Relaxed structures from a DFT study of these cases:
- the reaction Hf(CF3COO)3* + CF3COOH(g) → Hf(CF3COO)4* + H* (on O) at a top Hf atom (originally bonded to 6 O) on bare monoclinic HfO2(-111)
- the reaction Hf(CF3COO)4* + 4 H* (on O) → Hf vacancy holding 4 H + Hf(CF3COO)4(g) at a top Hf atom (originally bonded to 6 O) on bare monoclinic HfO2(-111)
- the reaction Hf* + 4 CF3COOH(g) → Hf vacancy holding 4 H + Hf(CF3COO)4(g) at a top Hf atom (originally bonded to 6 O) on bare monoclinic HfO2(-111)
- the etch reaction HfO2(s) + 4 CF3COOH(g) → Hf(CF3COO)4(g) + 2 H2O(g) of bulk HfO2 (P21/c)
- a top Hf atom (originally bonded to 6 O) carrying 3 CF3COO (the surface has 3 H on its O atoms) on bare monoclinic HfO2(-111)
- a top Hf atom (originally bonded to 6 O) carrying 4 CF3COO (the surface has 4 H on its O atoms) on bare monoclinic HfO2(-111)

They can include metastable forms and reference structures, such as a clean host or a free molecule. Learned potentials proposed many of the starting structures, and made any amorphous part.

A slab (8 C, 12 F, 4 H, 36 Hf and 80 O atoms), relaxed in r2SCAN+rVV10 with the first 36 atoms held:
140
Lattice="11.8704 0 0 -4.9449 11.0328 0 0 0 27.5" pbc="T T F"
O 7.925 3.174 6
O 2.319 6.852 6
O -3.286 10.529 6
O 10.59 0.415 6.448
O 4.985 4.093 6.448
O -0.62 7.771 6.448
O 4.385 0.5 6.553
O -1.22 4.177 6.553
O 5.045 7.855 6.553
O 8.164 0.628 6.949
Hf 9.442 2.306 6.904
O 2.559 4.306 6.949
Hf 3.837 5.984 6.904
O -3.046 7.983 6.949
Hf -1.768 9.662 6.904
O 1.771 1.988 7.136
O 8.036 5.665 7.136
O 2.431 9.343 7.136
Hf 3.791 2.556 7.16
Hf -1.815 6.234 7.16
Hf 4.451 9.911 7.16
Hf 6.25 0.095 7.445
Hf 0.579 0.316 7.425
Hf 0.645 3.773 7.445
Hf 6.844 3.994 7.425
Hf 6.91 7.45 7.445
Hf 1.239 7.671 7.425
O 5.826 2.099 7.943
O 0.221 5.776 7.943
O 6.486 9.454 7.943
O -0.571 2.208 8.154
O 5.695 5.886 8.154
O 0.089 9.564 8.154
O 8.513 3.061 8.492
O 2.908 6.738 8.492
O -2.697 10.416 8.492
O 3.734 2.903 9.124
O -1.858 6.586 9.137
O 4.397 10.262 9.122
O 6.64 0.181 9.495
O 1.028 3.858 9.497
O 7.307 7.539 9.5
O 0.23 0.267 9.719
O 6.489 3.948 9.744
O 0.888 7.621 9.741
Hf 5.495 2.027 10.044
Hf 6.161 9.373 10.016
Hf -0.14 5.705 10.063
O 4.206 0.438 10.167
Hf -0.289 2.239 10.247
O -1.397 4.095 10.193
O 4.88 7.776 10.181
Hf 5.971 5.935 10.29
Hf 0.385 9.605 10.266
Hf 8.533 3.513 10.508
Hf 2.936 7.218 10.493
Hf -2.67 10.891 10.488
O 9.658 1.67 10.608
O 4.039 5.351 10.578
O -1.547 9.04 10.59
Hf 2.77 3.766 10.723
Hf 8.358 0.092 10.751
Hf -2.811 7.464 10.754
O 8.037 5.526 11.009
O 2.434 9.193 11.049
O 1.738 1.844 11.053
O 7.222 1.925 11.289
O 1.626 5.602 11.277
O -3.978 9.294 11.27
O 4.478 2.868 11.626
O 5.137 10.175 11.589
O -1.111 6.512 11.695
O 0.453 10.176 12.241
O -0.204 2.751 12.279
O 6.016 6.378 12.336
O 8.782 3.619 12.638
O 3.296 7.231 12.621
O -2.369 10.966 12.614
H -1.015 3.089 12.692
O 8.065 0.053 12.849
O 2.42 3.692 12.828
O -3.186 7.382 12.823
Hf 7.736 5.406 13.137
Hf 1.458 1.743 13.26
Hf 2.055 5.693 13.315
Hf 2.067 9.167 13.31
O 0.181 0.135 13.406
Hf 7.649 2.065 13.431
O 0.897 7.471 13.444
Hf -3.573 9.387 13.373
O 6.435 3.857 13.514
Hf 5.166 10.472 13.535
Hf 4.463 3.24 13.6
Hf -1.114 6.988 13.723
O 5.706 1.517 13.779
Hf -0.495 10.882 13.835
O 6.392 8.771 13.888
Hf 5.005 7.155 13.967
O -1.58 8.958 14.009
O 0.202 5.208 14.102
O 3.897 5.274 14.202
O 9.604 1.342 14.256
O 3.263 1.693 14.301
O 3.921 9.006 14.257
H 0.062 4.282 14.411
H 10.293 1.91 14.643
O 9.244 5.719 14.641
O 1 9.971 14.742
O 0.445 2.6 14.836
O 6.723 6.179 14.828
O -3.314 10.283 15.481
O 7.746 2.619 15.564
H 0.782 2.528 15.733
O -0.636 7.131 15.912
F 4.862 3.308 16.175
Hf 8.097 6.191 16.223
O 4.645 7.227 16.17
O -3.353 8.22 16.273
C -3.084 9.443 16.359
C 7.177 3.236 16.463
F 5.694 1.395 16.829
F 1.567 6.039 16.803
C -0.799 6.339 16.85
C 5.818 2.7 16.97
O 7.553 4.315 16.99
C 5.23 7.041 17.247
O -1.895 5.944 17.331
F -1.167 10.444 17.251
C 0.471 5.748 17.511
O 6.461 6.867 17.461
F 0.372 4.41 17.582
C -2.354 9.942 17.623
F 5.556 3.046 18.216
F -3.055 10.912 18.216
F 3.285 7.791 18.401
C 4.325 6.968 18.503
F -2.146 8.963 18.498
F 3.865 5.708 18.618
F 0.626 6.223 18.749
F 4.996 7.267 19.615

A molecule (8 C, 12 F, 1 Hf and 8 O atoms), relaxed in r2SCAN+rVV10:
29
pbc="F F F"
Hf -0.001 0.001 0.007
O 1.364 -1.548 -0.778
C 0.554 -1.775 -1.708
C 0.853 -2.84 -2.78
F -0.123 -3.751 -2.785
F 0.898 -2.255 -3.981
F 2.01 -3.444 -2.548
O -0.533 -1.126 -1.787
O -0.673 -1.629 1.297
C -1.875 -1.243 1.168
C -2.983 -2.038 1.883
F -3.013 -3.283 1.396
F -2.717 -2.098 3.191
F -4.17 -1.475 1.706
O -2.148 -0.24 0.467
O -0.081 1.423 1.664
C 1.048 1.017 2.074
C 1.648 1.665 3.335
F 0.808 1.5 4.361
F 1.811 2.975 3.124
F 2.819 1.126 3.643
O 1.658 0.107 1.462
O 1.284 1.335 -1.151
C 0.27 2.005 -1.515
C 0.483 3.211 -2.447
F 1.048 2.796 -3.585
F 1.302 4.088 -1.859
F -0.665 3.812 -2.728
O -0.878 1.685 -1.123
